Relaxed surfaces of ZrAuPd2 (I4/mmm)

Miller indices refer to the conventional cell with roughly a = 4.1 Å, c = 8.1 Å. A slab's termination, or an adsorbate's site, needn't be the most stable one. Unless it was free, the lattice is the bulk crystal's, which may come from another functional.

A (112) slab (4 Au, 8 Pd and 4 Zr atoms), relaxed in PBE:
16
Lattice="5.0019 0 0 0 5.7824 0 0 0 22.0779" pbc="T T F"
Au 1.703 0 7.37
Pd 4.233 1.412 7.544
Pd 4.233 4.37 7.544
Zr 1.748 2.891 7.651
Zr 0.018 0 9.763
Pd 2.477 1.447 9.878
Au 4.963 2.891 9.87
Pd 2.477 4.336 9.878
Au 3.37 0 12.208
Pd 0.854 1.444 12.2
Pd 0.854 4.338 12.2
Zr 3.313 2.891 12.315
Zr 1.583 0 14.427
Pd 4.1 1.479 14.534
Pd 4.1 4.303 14.534
Au 1.628 2.891 14.708

A (112) slab with C added as an adsorbate (4 Au, 1 C, 8 Pd and 4 Zr atoms), relaxed in PBE with the first 8 atoms held:
17
Lattice="5.0019 0 0 0 5.7824 0 0 0 22.0779" pbc="T T F"
Au 1.703 0 6.12
Pd 4.233 1.412 6.294
Pd 4.233 4.37 6.294
Zr 1.748 2.891 6.401
Zr 0.018 0 8.513
Pd 2.477 1.447 8.628
Au 4.963 2.891 8.62
Pd 2.477 4.336 8.628
Pd 0.83 1.445 10.938
Pd 0.83 4.337 10.938
Au 3.34 0 10.991
Zr 3.272 2.891 10.998
Zr 1.565 0 13.324
Pd 4.253 1.531 13.343
Pd 4.253 4.252 13.343
Au 1.685 2.891 13.387
C 3.462 0 14.253

A (112) slab with C added as an adsorbate (4 Au, 1 C, 8 Pd and 4 Zr atoms), relaxed in PBE with the first 8 atoms held:
17
Lattice="5.0019 0 0 0 5.7824 0 0 0 22.0779" pbc="T T F"
Au 1.703 0 6.12
Pd 4.233 1.412 6.294
Pd 4.233 4.37 6.294
Zr 1.748 2.891 6.401
Zr 0.018 0 8.513
Pd 2.477 1.447 8.628
Au 4.963 2.891 8.62
Pd 2.477 4.336 8.628
Au 3.356 0 10.952
Pd 0.815 1.438 10.975
Zr 3.259 2.891 10.984
Pd 0.815 4.344 10.975
Zr 1.745 0 13.333
Pd 4.16 1.539 13.411
Au 1.727 2.891 13.382
Pd 4.16 4.244 13.411
C 4.873 0 14.346

A (112) slab with O added as an adsorbate (4 Au, 1 O, 8 Pd and 4 Zr atoms), relaxed in PBE with the first 8 atoms held:
17
Lattice="5.0019 0 0 0 5.7824 0 0 0 22.0779" pbc="T T F"
Au 1.703 0 6.12
Pd 4.233 1.412 6.294
Pd 4.233 4.37 6.294
Zr 1.748 2.891 6.401
Zr 0.018 0 8.513
Pd 2.477 1.447 8.628
Au 4.963 2.891 8.62
Pd 2.477 4.336 8.628
Au 3.348 0 10.943
Pd 0.802 1.431 10.933
Pd 0.802 4.352 10.933
Zr 3.308 2.891 11.064
Pd 4.062 1.478 13.241
Pd 4.063 4.304 13.239
Au 1.6 2.892 13.325
Zr 1.558 0.001 13.424
O 0.344 0.007 14.786
